Relaxed surfaces of MnC3Ti6O6 (P-31m)

Miller indices refer to the conventional cell with roughly a = 5.2 Å, c = 7.6 Å. A slab's termination, or an adsorbate's site, needn't be the most stable one. Unless it was free, the lattice is the bulk crystal's, which may come from another functional.

A (0001) slab (12 C, 4 Mn, 24 O and 24 Ti atoms), relaxed in r2SCAN:
64
Lattice="5.1812 0 0 0 8.9741 0 0 0 29.8588" pbc="T T F"
Mn 2.589 4.487 7.646
O 1.75 3.05 8.761
O 4.252 4.487 8.767
O 1.75 5.924 8.761
O 1.74 0 8.876
O 4.317 1.512 8.887
O 4.317 7.462 8.887
Ti 3.474 0 9.803
Ti 0.859 1.476 9.833
Ti 0.859 7.498 9.833
Ti 3.464 2.962 9.941
Ti 0.819 4.487 9.947
Ti 3.464 6.013 9.941
C 0.004 0 11.112
C 2.585 1.493 11.141
C 2.585 7.481 11.141
C 0.002 2.986 11.152
C 2.581 4.487 11.153
C 0.002 5.988 11.152
Ti 1.775 0 12.376
Ti 4.321 1.513 12.377
Ti 1.7 2.976 12.398
Ti 4.306 4.487 12.404
Ti 1.7 5.998 12.398
Ti 4.321 7.462 12.377
O 3.522 0 13.463
O 0.831 1.424 13.459
O 3.412 3.045 13.478
O 0.934 4.487 13.47
O 3.412 5.929 13.478
O 0.831 7.55 13.459
Mn 5.173 0 14.914
Mn 2.599 4.487 14.945
O 1.657 0 16.389
O 4.36 1.442 16.381
O 1.76 3.063 16.4
O 4.25 4.487 16.396
O 1.76 5.911 16.4
O 4.36 7.532 16.381
Ti 3.466 0 17.455
Ti 0.891 1.511 17.461
Ti 3.451 2.974 17.482
Ti 0.815 4.487 17.483
Ti 3.451 6 17.482
Ti 0.891 7.463 17.461
C 0.009 0 18.706
C 2.589 1.501 18.707
C 0.006 2.994 18.718
C 2.586 4.487 18.747
C 0.006 5.98 18.718
C 2.589 7.473 18.707
Ti 1.771 0 19.912
Ti 4.308 1.526 19.918
Ti 4.308 7.449 19.918
Ti 1.732 3.011 20.026
Ti 1.732 5.963 20.026
Ti 4.298 4.487 20.055
O 3.455 2.975 20.971
O 0.85 4.487 20.983
O 3.455 5.999 20.971
O 3.52 0 21.092
O 0.841 1.437 21.098
O 0.841 7.537 21.098
Mn 0.001 0 22.213

A (0001) slab (12 C, 4 Mn, 24 O and 24 Ti atoms), relaxed in r2SCAN with the first 20 atoms held:
64
Lattice="5.1812 0 0 0 8.9741 0 0 0 28.3976" pbc="T T F"
O 3.524 0 12.007
O 0.828 1.435 12.007
O 3.419 3.052 12.007
O 0.934 4.487 12.007
O 3.419 5.922 12.007
O 0.828 7.539 12.007
Mn 0 0 13.468
Mn 2.591 4.487 13.468
O 1.657 0 14.929
O 4.353 1.435 14.929
O 1.762 3.052 14.929
O 4.247 4.487 14.929
O 1.762 5.922 14.929
O 4.353 7.539 14.929
Ti 3.438 0 16.01
Ti 0.871 1.509 16.01
Ti 3.462 2.978 16.01
Ti 0.848 4.487 16.01
Ti 3.462 5.997 16.01
Ti 0.871 7.465 16.01
O 1.73 0 7.457
O 4.317 1.497 7.457
O 1.727 2.99 7.457
O 4.32 4.487 7.457
O 1.727 5.985 7.457
O 4.317 7.477 7.457
Ti 3.462 0 8.375
Ti 0.86 1.489 8.375
Ti 3.45 2.998 8.375
Ti 0.871 4.487 8.375
Ti 3.45 5.976 8.375
Ti 0.86 7.485 8.375
C 0 0 9.687
C 2.591 1.496 9.699
C 0.001 2.991 9.699
C 2.591 4.487 9.687
C 0.001 5.983 9.699
C 2.591 7.478 9.699
Ti 1.748 0 10.933
Ti 4.309 1.513 10.932
Ti 1.718 2.974 10.932
Ti 4.338 4.487 10.933
Ti 1.718 6 10.932
Ti 4.309 7.461 10.932
C 0.001 0 17.265
C 2.591 1.496 17.256
C 0 2.991 17.256
C 2.591 4.487 17.265
C 0 5.983 17.256
C 2.591 7.478 17.256
Ti 1.753 0 18.485
Ti 4.307 1.516 18.483
Ti 1.717 2.971 18.483
Ti 4.344 4.487 18.485
Ti 1.717 6.003 18.483
Ti 4.307 7.458 18.483
O 3.525 0 19.629
O 0.829 1.435 19.628
O 3.419 3.052 19.628
O 0.934 4.487 19.629
O 3.419 5.922 19.628
O 0.829 7.539 19.628
Mn 5.181 0 20.875
Mn 2.59 4.487 20.875
